Relaxed structures: amorphous SiO2/HfO2 with an oxide layer of 50% Li and 50% Tm

Each slab has the added oxide between SiO2 below and HfO2 above. Learned potentials melted, quenched and relaxed it. DFT then relaxed only its middle, for up to 12 steps.

A slab (Hf24Li4O104Si24Tm4), relaxed in r2SCAN:
160
Lattice="10.5 0 0 0 10.5 0 0 0 28" pbc="T T F"
O 7.008 1.477 5.112
O 7.602 4.289 5.145
O 7.91 9.407 5.197
O 3.692 1.853 5.312
O 3.615 4.779 5.413
O 8.846 6.849 5.37
O 2.352 7.379 5.488
O 5.194 10.15 5.516
O 0.074 8.82 5.721
O 2.514 9.981 5.814
Si 6.789 10.482 5.756
Si 7.038 2.917 5.882
Si 9.007 8.393 5.923
Si 7.943 5.652 6.018
Si 3.836 0.393 6.066
Si 3.943 3.288 6.067
Si 2.973 6.073 6.235
Si 1.629 8.667 6.209
O 6.534 6.389 6.33
O 5.534 3.272 6.423
O 8.116 2.613 7.048
O 1.665 5.462 6.986
O 4.109 6.675 7.241
O 2.869 3.189 7.296
O 8.678 5.124 7.381
O 6.96 10.434 7.377
O 8.649 8.45 7.522
O 0.127 3.354 7.6
O 3.984 0.674 7.672
Si 5.672 6.67 7.661
Si 1.584 4.051 7.764
O 1.655 8.47 7.835
Si 9.042 3.619 7.896
Si 7.398 9.168 8.297
O 6.181 8.06 8.357
O 5.913 5.393 8.629
Li 0.328 8.161 8.875
Si 3.674 0.925 9.251
O 1.911 4.351 9.334
O 8.755 3.368 9.45
O 2.196 0.312 9.586
O 3.721 2.472 9.782
O 7.621 9.332 9.872
O 4.815 0.208 10.187
Si 5.772 5.341 10.243
Si 3.013 3.811 10.411
O 4.259 4.929 10.639
O 0.132 9.18 10.613
Si 1.23 10.465 10.824
Si 8.486 4.055 10.877
O 6.231 6.828 10.856
O 6.793 4.28 10.982
Si 7.005 8.278 11.004
O 9.181 5.442 11.137
O 0.38 1.221 11.31
Si 5.493 0.22 11.676
O 8.432 7.959 11.727
O 2.233 3.59 11.778
Li 8.632 1.057 11.859
O 6.043 9.179 11.902
O 6.62 1.315 11.961
Si 9.875 8.748 12.012
O 2.16 9.755 11.98
O 8.779 3.033 12.112
Tm 0.631 2.748 12.755
O 4.391 0.375 12.856
O 9.527 10.018 12.938
O 0.05 7.702 13.045
Li 5.208 5.98 13.136
Tm 8.812 6.169 13.148
Tm 6.671 3.138 13.191
Si 2.922 10.372 13.254
O 4.797 4.075 13.592
O 2.111 1.174 13.759
Li 1.396 6.538 13.774
O 10.027 4.756 14.039
O 6.907 5.604 14.003
O 1.924 4.878 14.528
O 3.001 9.308 14.479
O 3.763 6.787 14.697
O 8.439 7.568 14.828
Hf 9.594 9.194 14.864
O 7.486 2.43 14.954
O 0.546 2.693 15.061
Hf 3.835 4.644 15.136
O 8.04 10.319 15.119
Si 0.552 4.309 15.208
Si 2.92 7.972 15.436
O 1.327 7.558 15.649
Hf 2.057 1.485 15.801
O 0.505 10.373 15.835
Si 7.66 1.169 15.899
Hf 6.958 6.465 15.874
O 3.194 3.06 16.056
O 5.27 5.218 16.576
O 0.372 4.848 16.701
O 6.316 0.939 16.818
O 8.488 5.766 16.755
O 3.616 0.572 16.925
O 3.655 8.35 16.868
O 6.551 8.194 16.993
O 8.764 1.263 17.145
O 9.48 8.615 17.116
Hf 10.471 6.746 17.185
Hf 5.292 9.816 17.428
O 1.272 1.663 17.748
Hf 10.494 0.012 17.798
O 1.415 6.87 18.416
O 6.687 3.275 18.584
Hf 5.22 4.819 18.588
Hf 2.955 1.205 18.75
Tm 8.42 4.654 18.662
Hf 7.94 8.254 18.685
O 1.596 9.775 18.705
Hf 7.603 1.492 18.847
O 6.732 6.066 18.773
Hf 2.82 8.072 18.803
O 6.725 9.957 18.872
O 9.352 6.657 19.073
O 4.04 2.875 19.159
O 4.089 6.448 19.199
O 4.137 9.915 19.163
O 9.178 2.715 19.269
O 9.196 9.936 19.251
O 2.806 1.179 20.865
O 8.056 1.162 20.865
O 2.807 4.673 20.859
O 8.056 4.663 20.859
O 2.806 8.181 20.862
O 8.056 8.166 20.863
O 0.086 1.172 21.061
O 5.336 1.17 21.058
O 0.085 4.67 21.061
O 5.335 4.67 21.055
O 0.083 8.175 21.062
O 5.335 8.173 21.057
Hf 4.22 2.921 21.344
Hf 9.471 2.92 21.346
Hf 4.224 6.422 21.34
Hf 9.473 6.419 21.346
Hf 4.219 9.922 21.348
Hf 9.469 9.922 21.349
Hf 6.805 1.165 22.449
Hf 1.561 4.673 22.447
Hf 6.808 4.665 22.445
Hf 1.558 8.176 22.449
Hf 6.807 8.166 22.448
Hf 1.556 1.175 22.452
O 2.854 2.928 22.821
O 8.101 2.914 22.817
O 2.857 6.425 22.813
O 8.105 6.41 22.818
O 2.852 9.927 22.822
O 8.1 9.911 22.823
O 0.411 2.925 22.877
O 5.659 2.918 22.872
O 0.416 6.425 22.872
O 5.663 6.419 22.869
O 0.409 9.927 22.878
O 5.658 9.918 22.875

A slab (Hf24Li4O104Si24Tm4), relaxed in r2SCAN:
160
Lattice="10.5 0 0 0 10.5 0 0 0 28" pbc="T T F"
O 0.666 5.363 5.028
O 9.705 2.914 5.109
O 2.442 7.147 5.397
O 10.183 0.298 5.537
O 4.953 0.424 5.468
O 7.594 1.298 5.548
O 0.193 8.203 5.634
O 2.316 9.972 5.634
Si 10.303 4.247 5.843
Si 9.18 1.547 5.886
O 4.221 5.457 5.876
Si 0.956 6.766 5.851
O 5.508 2.968 6.003
O 6.653 5.391 6.141
O 4.506 8.368 6.096
Si 0.749 9.684 6.1
Si 6.073 1.426 6.15
Si 3.874 9.891 6.171
O 9.153 5.271 6.302
Si 3.725 6.947 6.333
Si 5.353 4.503 6.52
Si 7.882 5.614 7.146
O 0.578 3.699 7.164
O 0.909 6.389 7.45
O 9.308 1.839 7.485
O 6.154 0.969 7.716
O 0.769 9.697 7.733
O 3.804 10.355 7.735
O 7.91 7.113 7.797
O 3.369 6.848 7.929
O 5.13 4.514 8.141
Si 10.492 2.656 8.26
O 7.689 4.542 8.368
O 1.204 1.643 8.638
Si 2.011 6.292 8.636
Si 4.909 0.551 8.685
Si 1.085 0.068 9.101
Li 8.393 0.76 9.134
Si 6.325 4.696 9.244
O 2.159 4.828 9.297
Si 7.617 7.209 9.43
O 4.462 1.846 9.552
O 9.879 3.313 9.564
O 6.32 6.239 9.753
O 1.658 7.33 9.831
O 5.168 9.853 9.798
O 8.946 6.497 10.029
O 7.405 8.658 10.047
O 2.326 10.269 9.999
O 10.192 0.045 10.058
Li 3.467 8.923 10.275
O 7.211 0.775 10.435
O 6.352 3.572 10.402
Si 5.046 2.687 10.82
Si 2.496 4.421 10.847
Si 6.544 9.89 10.798
O 3.962 3.883 11.032
Si 10.325 3.279 11.113
O 1.446 3.24 11.262
Li 2.571 1.032 11.456
Si 1.528 7.117 11.451
Si 9.197 6.148 11.584
Si 10.095 0.362 11.69
O 9.618 4.566 11.75
O 9.767 1.965 11.825
O 2.275 5.72 11.761
O 0.013 7.009 11.96
O 2.333 8.356 12.075
O 4.991 1.83 12.189
O 1.073 0.173 12.379
O 7.846 6.347 12.389
O 6.201 9.635 12.362
O 9 10.058 12.497
Li 8.408 3.457 12.988
Si 1.734 9.405 13.251
O 7.293 2.079 13.465
Si 5.676 2.108 13.713
Hf 7.72 0.081 13.923
O 5.13 6.959 14.048
O 0.632 8.606 14.026
O 3.015 9.95 14.01
O 5.131 3.502 14.207
Hf 7.366 6.873 14.252
O 9.573 3.716 14.352
O 2.631 4.905 14.492
Tm 4.878 9.06 14.485
O 5.657 0.734 14.665
O 7.162 8.82 14.739
O 9.287 6.535 14.757
Hf 4.413 5.253 15.047
Tm 0.688 4.95 15.146
O 8.951 0.796 15.388
O 6.694 5.514 15.451
Hf 10.412 7.859 15.78
Hf 9.037 2.779 15.916
O 1.115 6.565 16.395
O 0.66 9.646 16.456
O 0.29 3.473 16.691
O 4.448 9.273 16.707
O 4.727 3.944 16.919
O 4.499 6.395 16.86
O 7.679 3.813 17.018
O 9.007 8.168 17.18
Hf 6.192 5.33 17.373
O 7.535 10.151 17.377
Tm 2.44 10.286 17.386
Hf 9.668 10.433 17.488
Hf 5.661 0.175 17.58
O 3.889 1.335 17.628
O 9.077 1.83 17.899
O 0.909 1.049 18.234
O 6.531 6.932 18.493
Hf 4.343 2.988 18.604
Tm 4.324 7.837 18.571
O 6.128 1.743 18.741
Hf 0.654 2.952 18.666
Hf 7.752 8.491 18.697
Hf 7.759 2.948 18.85
O 2.483 3.736 19.056
O 2.774 9.2 19.069
O 5.856 9.4 19.135
O 6.052 4.238 19.189
O 9.511 4.006 19.271
O 9.393 9.604 19.265
O 0.768 2.876 20.875
O 4.271 2.873 20.87
O 7.77 2.877 20.869
O 0.777 8.127 20.857
O 4.271 8.125 20.868
O 7.771 8.127 20.86
O 0.775 0.156 21.054
O 4.276 0.152 21.066
O 7.773 0.155 21.061
O 0.777 5.401 21.059
O 4.274 5.401 21.06
O 7.774 5.404 21.058
Hf 6.024 4.287 21.349
Hf 2.523 9.538 21.345
Hf 9.524 9.542 21.339
Hf 2.525 4.286 21.354
Hf 9.523 4.289 21.354
Hf 6.024 9.539 21.351
Hf 0.777 6.878 22.443
Hf 7.775 6.877 22.446
Hf 0.773 1.621 22.455
Hf 4.275 1.624 22.455
Hf 7.774 1.626 22.453
Hf 4.275 6.872 22.45
O 2.523 2.918 22.829
O 6.022 2.918 22.824
O 9.517 2.922 22.831
O 2.518 8.17 22.82
O 6.027 8.167 22.823
O 9.525 8.172 22.81
O 2.52 0.475 22.874
O 6.027 0.476 22.882
O 9.526 0.478 22.871
O 2.526 5.728 22.875
O 6.025 5.726 22.874
O 9.526 5.732 22.873

A slab (Hf24Li4O104Si24Tm4), relaxed in r2SCAN:
160
Lattice="10.5 0 0 0 10.5 0 0 0 29" pbc="T T F"
O 9.567 7.525 5.398
O 6.724 8.22 5.377
O 1.742 6.793 5.854
O 4.538 7.1 5.898
Si 8.147 7.855 6.166
Si 5.357 8.448 6.315
Si 0.199 6.823 6.376
O 7.968 3.675 6.547
O 10.166 5.298 6.626
Si 3.17 6.574 6.626
O 4.016 9.436 6.657
O 6.979 1.038 6.839
O 5.403 3.307 6.827
O 3.407 5.007 6.878
O 8.493 9.266 6.948
O 7.877 6.436 7.011
Si 6.842 2.643 7.175
Si 8.683 5.002 7.232
O 6.141 8.973 7.672
Si 7.304 10.127 7.66
Si 4.506 4.257 7.793
O 0.11 7.643 7.778
O 3.148 7.397 8.031
Si 3.329 9.028 8.105
O 1.824 9.548 8.355
O 5.345 5.358 8.707
O 6.963 2.756 8.784
O 3.683 3.305 8.805
O 8.854 4.557 8.806
Si 0.592 8.653 8.942
O 7.638 0.006 9.186
O 9.391 1.949 9.432
O 4.172 9.455 9.421
O 10.077 9.801 9.425
Si 8.33 3.173 9.55
O 1.518 4.561 9.621
Li 0.159 5.563 9.813
Si 9.017 0.414 9.9
Si 2.833 3.888 10.071
Si 5.213 5.686 10.346
O 0.675 7.716 10.264
O 4.945 7.256 10.581
O 3.938 4.858 10.845
Si 4.815 8.844 10.78
O 6.299 9.435 11.017
O 2.632 2.628 11.15
O 8.022 3.306 11.108
O 6.537 5.36 11.287
O 8.549 0.335 11.46
Li 3.274 0.719 11.598
O 0.164 5.836 11.774
Si 0.192 7.475 11.828
O 3.882 9.383 11.968
Si 7.092 10.367 12.051
Si 7.39 4.31 12.212
O 9.136 7.868 12.189
O 6.141 1.095 12.531
Si 2.189 2.966 12.706
O 0.594 3.364 12.732
O 1.143 8.223 12.843
Si 10.384 4.808 13.028
O 8.725 4.715 13.075
O 6.318 3.602 13.242
O 2.504 1.432 13.321
O 3.115 4.015 13.419
O 7.372 9.448 13.365
Si 8.373 8.138 13.604
Tm 3.069 8.402 13.702
Si 6.192 2.062 13.871
O 7.403 6.968 14.169
O 0.55 5.489 14.293
O 4.431 6.966 14.256
O 4.726 1.99 14.65
Li 5.881 8.146 14.592
Li 0.428 9.254 14.644
Si 3.285 1.205 14.765
O 7.383 1.658 14.815
Tm 4.384 4.975 14.779
O 9.245 8.653 14.829
O 3.321 10.12 15.088
O 10.422 0.522 15.387
O 1.883 8.033 15.547
Tm 8.181 10.403 15.666
O 2.311 1.89 15.899
O 6.342 4.692 15.995
O 6.29 9.339 15.958
O 2.702 4.978 16.099
Hf 1.114 6.197 16.098
Hf 7.771 6.213 16.057
O 9.65 6.216 16.299
Si 0.902 1.18 16.433
Hf 2.759 8.995 17.161
O 1.389 0.029 17.539
O 0.24 2.249 17.459
O 7.238 7.43 17.485
O 7.872 10.314 17.806
O 4.292 10.399 17.768
Hf 6.219 4.04 17.942
O 8.056 5.095 17.946
O 4.596 5.273 17.896
Hf 6.077 9.193 17.898
O 0.767 4.944 17.954
O 1.62 7.526 17.995
O 4.274 7.929 17.961
Tm 2.849 4.023 18.063
O 7.735 2.62 18.275
O 4.801 2.68 18.3
Hf 9.565 3.717 18.41
O 2.443 2.304 19.318
Hf 0.889 1.007 19.432
Hf 8.086 0.969 19.413
Hf 4.173 1.075 19.361
Hf 0.725 6.441 19.42
Hf 4.607 6.533 19.41
Hf 7.913 6.658 19.389
O 9.618 7.58 19.389
O 6.229 7.817 19.691
O 6.127 0.194 19.767
O 9.777 2.355 19.799
O 6.212 5.135 19.824
O 2.721 5.479 19.811
O 9.639 5.077 19.936
O 2.583 10.305 19.924
O 9.718 10.354 19.902
O 0.908 1.077 21.541
O 4.42 1.078 21.538
O 7.913 1.083 21.538
O 0.916 6.326 21.533
O 4.412 6.328 21.536
O 7.912 6.331 21.533
O 0.914 3.797 21.729
O 4.413 3.799 21.726
O 7.913 3.804 21.733
O 0.911 9.049 21.731
O 4.412 9.05 21.735
O 7.912 9.054 21.73
Hf 2.663 4.915 22.017
Hf 6.162 4.917 22.016
Hf 9.664 4.915 22.016
Hf 2.662 10.163 22.021
Hf 6.162 10.169 22.023
Hf 9.662 10.169 22.022
Hf 0.912 2.33 23.124
Hf 4.414 2.331 23.12
Hf 7.912 2.331 23.125
Hf 0.911 7.576 23.119
Hf 4.411 7.578 23.122
Hf 7.911 7.581 23.118
O 2.665 1.034 23.491
O 6.167 1.036 23.498
O 9.66 1.035 23.499
O 2.663 3.476 23.547
O 6.16 3.479 23.545
O 9.664 3.478 23.548
O 2.663 6.282 23.491
O 6.161 6.285 23.49
O 9.665 6.285 23.488
O 2.659 8.725 23.55
O 6.162 8.727 23.548
O 9.66 8.726 23.546

A slab (Hf24Li4O104Si24Tm4), relaxed in r2SCAN:
160
Lattice="10.5 0 0 0 10.5 0 0 0 28" pbc="T T F"
O 8.241 4.316 5.076
O 5.349 4.508 5.208
O 0.232 5.026 5.195
O 10.277 2.437 5.598
O 2.716 5.594 5.609
O 0.695 7.567 5.666
Si 9.689 3.949 5.782
O 0.072 10.287 5.844
Si 6.854 4.629 5.891
O 8.18 1.117 6.038
Si 1.188 6.043 6.013
O 2.595 9.152 6.025
Si 3.985 4.705 6.134
O 5.634 1.477 6.258
Si 0.996 9.025 6.332
Si 9.772 1.103 6.396
O 3.477 3.138 6.373
O 6.851 6.189 6.401
O 5.046 8.304 6.837
Si 7.044 1.832 6.953
O 6.988 3.467 7.042
Si 4.295 1.884 7.07
Si 3.743 9.258 7.174
Si 5.669 6.847 7.34
O 3.729 0.395 7.387
O 9.613 4.097 7.409
O 4.532 5.652 7.385
O 0.929 5.877 7.624
O 0.747 9.041 7.943
O 9.845 1.242 8.047
O 7.288 1.22 8.449
Si 10.188 5.199 8.447
O 4.702 2.615 8.454
O 3.22 8.6 8.567
O 8.946 6.193 8.732
O 6.398 7.083 8.765
Si 8.682 0.919 9.195
Si 1.723 8.688 9.192
Si 7.659 6.536 9.63
O 9.024 9.897 9.615
O 0.349 4.386 9.685
O 1.213 7.298 9.87
Si 4.38 2.912 10.022
O 2.746 2.975 10.21
O 1.878 9.746 10.419
O 7.338 5.2 10.461
O 8.145 1.615 10.673
O 5.241 1.722 10.729
O 4.926 4.308 10.674
O 8.044 7.677 10.691
Si 1.471 3.857 10.777
O 6.726 9.966 10.785
Si 8.189 9.261 10.868
Si 6.602 1.032 11.255
O 2.145 5.244 11.354
Si 1.573 6.744 11.355
Si 6.242 4.717 11.56
Li 8.822 3.045 11.928
O 0.628 3.098 11.903
O 2.765 7.731 11.892
Si 2.562 9.395 11.868
O 8.992 9.523 12.242
O 4.009 9.956 12.211
O 6.832 3.471 12.338
O 0.298 6.882 12.321
O 5.963 6.001 12.576
O 6.469 0.851 12.871
Li 4.037 6.69 12.958
O 1.411 9.761 12.968
Hf 9.869 8.207 13.394
O 8.242 7.174 13.757
O 8.929 2.916 13.886
Si 6.679 6.775 13.898
Tm 0.413 3.142 14.013
O 5.761 8.12 14.045
Hf 5.019 10.051 13.963
Tm 6.977 2.445 14.224
O 3.526 1.145 14.251
O 2.665 3.536 14.433
O 3.197 6.19 14.544
Hf 1.818 10.222 14.915
O 5.142 3.416 14.952
O 3.485 9.2 14.964
Si 3.788 2.522 15.052
O 0.355 8.739 15.062
O 0.652 1.392 15.239
O 6.526 5.765 15.153
Si 2.508 4.98 15.266
O 6.003 0.705 15.441
O 0.887 4.892 15.441
Li 4.094 7.532 15.488
O 3.634 2.122 16.645
Hf 5.51 4.926 16.628
O 3.274 4.646 16.703
O 9.241 10.059 17.002
O 9.086 2.878 17.067
O 4.687 6.676 17.14
Hf 10.42 1.248 17.206
O 9.59 6.477 17.193
Tm 0.129 8.335 17.179
O 1.517 10.288 17.186
Hf 5.365 1.098 17.312
O 6.107 3.033 17.373
O 4.526 9.791 17.353
Tm 0.118 4.569 17.499
Li 5.427 8.215 17.809
O 1.194 2.611 17.909
O 7.023 5.123 18.033
O 2.017 7.896 18.025
O 7.146 8.245 18.312
Hf 2.986 3.18 18.508
O 6.963 1.034 18.569
Hf 7.8 3.128 18.561
Hf 3.244 6.377 18.595
Hf 8.245 6.587 18.641
Hf 3.029 9.707 18.567
Hf 8.191 9.921 18.695
O 1.774 4.96 18.753
O 3.93 1.257 19.021
O 9.571 1.094 19.11
O 4.359 4.639 19.086
O 9.574 8.307 19.142
O 9.234 4.643 19.156
O 4.195 8.156 19.238
O 8.269 2.95 20.755
O 3.02 2.956 20.754
O 3.019 6.451 20.754
O 8.268 6.454 20.754
O 3.018 9.95 20.753
O 8.268 9.952 20.755
O 5.547 6.453 20.95
O 0.299 2.951 20.951
O 5.548 2.951 20.952
O 0.297 6.447 20.951
O 0.295 9.95 20.951
O 5.548 9.952 20.951
Hf 4.436 1.201 21.235
Hf 9.684 1.201 21.237
Hf 4.434 4.702 21.238
Hf 9.684 4.699 21.238
Hf 4.434 8.203 21.236
Hf 9.683 8.198 21.237
Hf 1.772 2.95 22.341
Hf 7.021 2.951 22.341
Hf 1.771 6.448 22.341
Hf 7.02 6.452 22.34
Hf 1.77 9.949 22.338
Hf 7.022 9.951 22.342
O 3.068 1.203 22.706
O 8.318 1.204 22.712
O 3.067 4.704 22.713
O 8.315 4.702 22.709
O 3.068 8.201 22.711
O 8.319 8.201 22.713
O 0.626 1.201 22.764
O 5.876 1.201 22.766
O 0.625 4.699 22.767
O 5.874 4.703 22.765
O 0.627 8.199 22.761
O 5.877 8.204 22.764

A slab (Hf24Li4O104Si24Tm4), relaxed in r2SCAN:
160
Lattice="10.5 0 0 0 10.5 0 0 0 28" pbc="T T F"
O 6.974 1.133 5.047
O 4.211 0.313 5.227
O 9.504 0.503 5.237
O 8.792 3.213 5.237
O 1.548 0.157 5.271
Si 8.408 1.641 5.635
O 10.424 8.464 5.764
Si 5.689 0.572 5.897
Si 2.854 0.858 5.943
O 9.564 5.928 5.885
Si 0.152 10.073 5.93
O 3.076 2.492 6.018
Si 8.686 4.574 6.182
O 7.142 5.053 6.163
O 6.045 9.573 6.392
Si 9.586 7.378 6.662
O 4.683 4.481 6.78
O 8.088 7.968 6.761
O 5.433 1.809 6.934
Si 4.251 2.934 7.08
Si 5.97 5.375 7.227
O 8.391 1.663 7.27
O 5.741 6.997 7.306
Si 6.633 8.383 7.304
O 2.651 0.529 7.553
O 0.504 2.255 7.608
O 0.215 10.229 7.566
O 9.149 4.119 7.676
Si 9.465 2.589 8.072
Si 1.196 0.878 8.187
O 10.138 7.206 8.195
O 3.826 2.789 8.619
O 6.43 4.784 8.663
O 6.766 9.087 8.746
O 9.348 2.378 9.679
Si 0.233 7.37 9.737
O 0.888 0.777 9.792
O 1.187 8.576 9.976
Si 7.085 9.955 10.027
O 5.989 0.646 10.117
Si 3.749 3.338 10.147
O 0.999 5.942 10.055
O 8.655 10.399 10.058
Si 6.29 4.914 10.257
Si 9.833 0.973 10.381
O 4.69 4.61 10.447
Li 2.362 9.767 10.378
O 2.21 3.699 10.493
O 6.548 6.503 10.526
O 9.494 7.388 10.911
O 4.243 2.211 11.198
O 7.188 4.01 11.192
Si 1.622 5.032 11.21
O 6.656 9.03 11.281
Si 4.978 0.78 11.394
Li 8.989 3.626 11.535
O 3.794 10.187 11.614
Si 6.418 7.515 11.739
O 9.905 1.288 11.939
O 2.843 5.6 12.108
O 0.4 4.638 12.235
Li 6.226 3.208 12.547
O 5.014 7.219 12.503
Si 9.24 7.795 12.456
O 5.968 0.881 12.674
O 9.677 9.316 12.779
O 7.646 7.41 12.86
Si 3.571 6.57 13.163
Si 10.128 0.337 13.288
O 2.452 7.771 13.35
O 10.078 6.859 13.532
Hf 3.061 9.694 13.542
O 1.248 0.443 13.564
Si 10.418 5.197 13.717
O 9.199 4.279 14.108
Si 5.737 1.206 14.281
O 6.217 2.745 14.346
O 9.112 0.935 14.368
O 4.094 0.952 14.44
O 4.713 9.049 14.42
O 4.175 5.998 14.521
O 1.115 5.451 14.775
Tm 5.883 7.337 14.88
O 6.59 0.315 15.352
Tm 2.246 1.796 15.403
O 6.789 5.323 15.374
Hf 0.911 7.73 15.376
O 2.305 9.397 15.422
Tm 8.149 2.947 15.489
O 10.095 9.165 15.61
O 3.396 3.587 15.714
Hf 8.509 10.178 16.154
O 7.455 8.004 16.299
O 0.868 2.984 16.413
Hf 4.185 9.76 16.413
Hf 5.239 4.405 16.497
Hf 1.991 4.75 16.599
O 2.146 6.893 16.648
Hf 8.048 5.975 16.849
O 10.075 6.76 16.784
O 4.876 7.833 16.786
O 9.053 1.499 16.882
O 3.312 1.061 16.998
O 6.336 2.891 17.007
O 8.923 4.223 17.161
O 3.696 5.228 17.688
O 6.367 5.615 17.826
O 5.49 10.089 17.949
O 3.019 9.277 18.071
O 7.956 9.919 18.06
Hf 10.191 2.784 18.206
Hf 6.579 8.393 18.232
Hf 3.358 7.253 18.31
O 0.776 4.662 18.354
Tm 6.773 1.367 18.52
Hf 10.383 6.383 18.752
Hf 3.138 0.691 18.95
O 8.392 6.991 18.907
O 1.422 1.798 19.081
O 1.483 7.343 19.22
O 4.779 1.807 19.269
O 8.548 2.345 19.271
O 5.065 7.53 19.298
Li 6.62 5.125 19.578
O 3.196 3.7 20.864
O 6.707 3.697 20.866
O 10.203 3.699 20.867
O 3.199 8.947 20.859
O 6.707 8.947 20.86
O 10.202 8.948 20.86
O 3.198 1.171 21.058
O 6.703 1.17 21.056
O 10.2 1.171 21.061
O 3.202 6.419 21.059
O 6.7 6.418 21.055
O 10.199 6.418 21.059
Hf 4.95 2.284 21.343
Hf 8.452 2.288 21.348
Hf 1.449 7.534 21.341
Hf 4.951 7.534 21.344
Hf 8.45 7.536 21.341
Hf 1.449 2.286 21.35
Hf 6.7 4.95 22.45
Hf 3.199 10.195 22.445
Hf 6.702 10.199 22.445
Hf 10.2 10.196 22.447
Hf 3.199 4.948 22.45
Hf 10.199 4.949 22.452
O 1.452 3.652 22.826
O 4.947 3.653 22.814
O 8.455 3.653 22.825
O 1.452 8.899 22.816
O 4.951 8.902 22.814
O 8.453 8.902 22.817
O 1.449 0.842 22.876
O 4.951 0.843 22.868
O 8.45 0.845 22.875
O 1.449 6.095 22.873
O 4.952 6.096 22.876
O 8.446 6.097 22.873

A slab (Hf24Li4O104Si24Tm4), relaxed in r2SCAN:
160
Lattice="10.5 0 0 0 10.5 0 0 0 28" pbc="T T F"
O 3.003 5.303 5.173
O 2.218 7.992 5.206
O 0.328 6.162 5.406
O 0.389 10.054 5.443
O 3.007 0.001 5.736
O 3.948 2.685 5.727
Si 1.937 6.441 5.711
O 8.006 0.011 5.864
O 9.13 8.247 5.932
Si 4.059 4.326 6.019
O 5.602 4.932 5.953
Si 1.809 9.397 5.968
O 8.254 5.712 6.171
Si 9.46 9.825 6.227
Si 9.542 6.713 6.284
Si 3.913 1.186 6.445
O 5.473 0.71 6.601
Si 6.841 5.403 6.95
Si 6.946 0.243 7.107
O 2.064 6.485 7.336
O 3.537 4.511 7.5
O 1.465 8.93 7.531
O 9.767 10.467 7.717
O 6.519 6.773 7.774
O 10.076 6.903 7.811
O 3.166 1.264 7.891
O 7.048 4.171 8.006
O 6.835 9.361 7.977
O 7.665 1.368 8.059
Si 1.074 7.456 8.171
Si 9.141 1.09 8.733
Si 6.793 7.977 8.833
O 5.29 2.456 8.892
O 10.055 2.446 8.969
O 1.102 4.616 9.027
Si 2.743 4.581 8.957
Si 3.832 1.896 9.26
Si 6.371 3.604 9.347
Li 2.066 9.94 9.43
O 8.144 7.645 9.634
O 2.976 3.161 9.742
Si 10.278 3.92 9.746
O 9.129 5.09 9.689
O 1.578 7.673 9.664
O 5.464 7.685 9.78
O 3.379 5.8 9.855
O 5.731 4.948 9.96
O 8.918 0.343 10.127
O 3.681 0.585 10.255
Si 4.896 6.254 10.382
O 7.266 2.931 10.514
Si 8.776 6.444 10.577
O 0.612 9.598 10.829
Si 0.908 8.004 11.139
O 10.159 7.014 11.166
O 10.434 3.657 11.327
Si 9.773 10.378 11.422
O 5.078 2.093 11.68
Si 4.421 0.632 11.758
O 7.765 6.186 11.775
Si 6.606 2.633 12.015
O 4.83 6.372 11.984
Li 2.923 6.099 12.143
O 10.304 1.179 12.171
O 5.379 9.923 12.161
O 1.899 7.804 12.359
O 8.998 9.378 12.357
Si 0.065 2.698 12.629
O 7.357 1.474 12.811
O 6.442 3.968 12.845
O 3.264 0.525 12.904
O 1.66 2.726 12.956
Hf 6.494 5.971 13.243
Tm 7.325 9.91 13.458
Si 2.427 1.61 13.84
O 2.691 5.648 13.835
O 9.648 2.989 13.934
O 6.325 7.89 13.884
Tm 4.484 8.971 14.006
O 10.335 5.919 14.132
Li 7.82 2.227 14.483
Tm 1.402 7.213 14.492
O 1.42 0.669 14.655
O 3.54 2.471 14.667
O 7.724 5.195 14.93
O 5.168 5.145 15.018
Li 10.001 0.985 15.086
O 5.557 10.339 15.236
O 8.229 0.166 15.262
Hf 3.117 4.541 15.308
O 2.849 8.759 15.252
Hf 9.845 4.596 15.358
O 1.221 3.694 15.77
Si 6.478 4.625 15.807
O 6.574 3.008 15.979
O 0.273 8.413 15.974
Tm 4.787 1.613 16.276
Hf 1.663 9.929 16.35
O 2.607 6.07 16.55
O 0.217 1.019 16.842
Hf 7.158 10.007 16.806
O 2.966 0.871 17.045
O 9.994 5.916 16.965
O 9.177 3.464 17.169
O 6.397 8.189 17.169
O 3.54 3.634 17.31
Hf 1.697 2.482 17.432
O 6.559 5.088 17.357
O 6.294 1.06 17.691
Hf 10.205 7.803 17.836
O 8.827 9.393 17.855
Hf 7.501 2.952 18.108
O 1 9.337 18.243
Hf 2.826 5.468 18.395
Hf 6.53 6.788 18.447
Hf 10.116 0.331 18.649
O 1.282 4.096 18.598
Hf 9.887 4.874 18.752
O 8.544 6.8 18.925
O 8.476 1.461 19.003
O 4.619 6.405 18.957
O 1.097 6.59 18.952
O 1.171 1.511 19.1
O 8.129 4.282 19.349
O 3.018 8.19 20.646
O 6.521 8.193 20.645
O 10.024 8.19 20.644
O 3.018 2.942 20.663
O 6.515 2.942 20.659
O 10.016 2.944 20.66
O 10.021 0.416 20.848
O 3.021 5.66 20.846
O 6.519 5.663 20.838
O 10.02 5.662 20.844
O 3.019 0.415 20.85
O 6.518 0.416 20.854
Hf 1.27 1.531 21.142
Hf 4.769 1.532 21.146
Hf 8.27 1.532 21.143
Hf 1.271 6.777 21.126
Hf 4.77 6.779 21.125
Hf 8.27 6.78 21.124
Hf 3.02 4.195 22.244
Hf 6.519 4.198 22.239
Hf 10.018 4.196 22.242
Hf 3.019 9.438 22.234
Hf 6.52 9.441 22.236
Hf 10.021 9.439 22.232
O 1.265 2.897 22.617
O 4.771 2.9 22.62
O 8.267 2.902 22.615
O 1.269 8.141 22.602
O 4.773 8.147 22.597
O 8.272 8.148 22.597
O 1.269 0.084 22.664
O 4.766 0.087 22.669
O 8.273 0.088 22.664
O 1.27 5.34 22.66
O 4.771 5.344 22.66
O 8.266 5.346 22.658
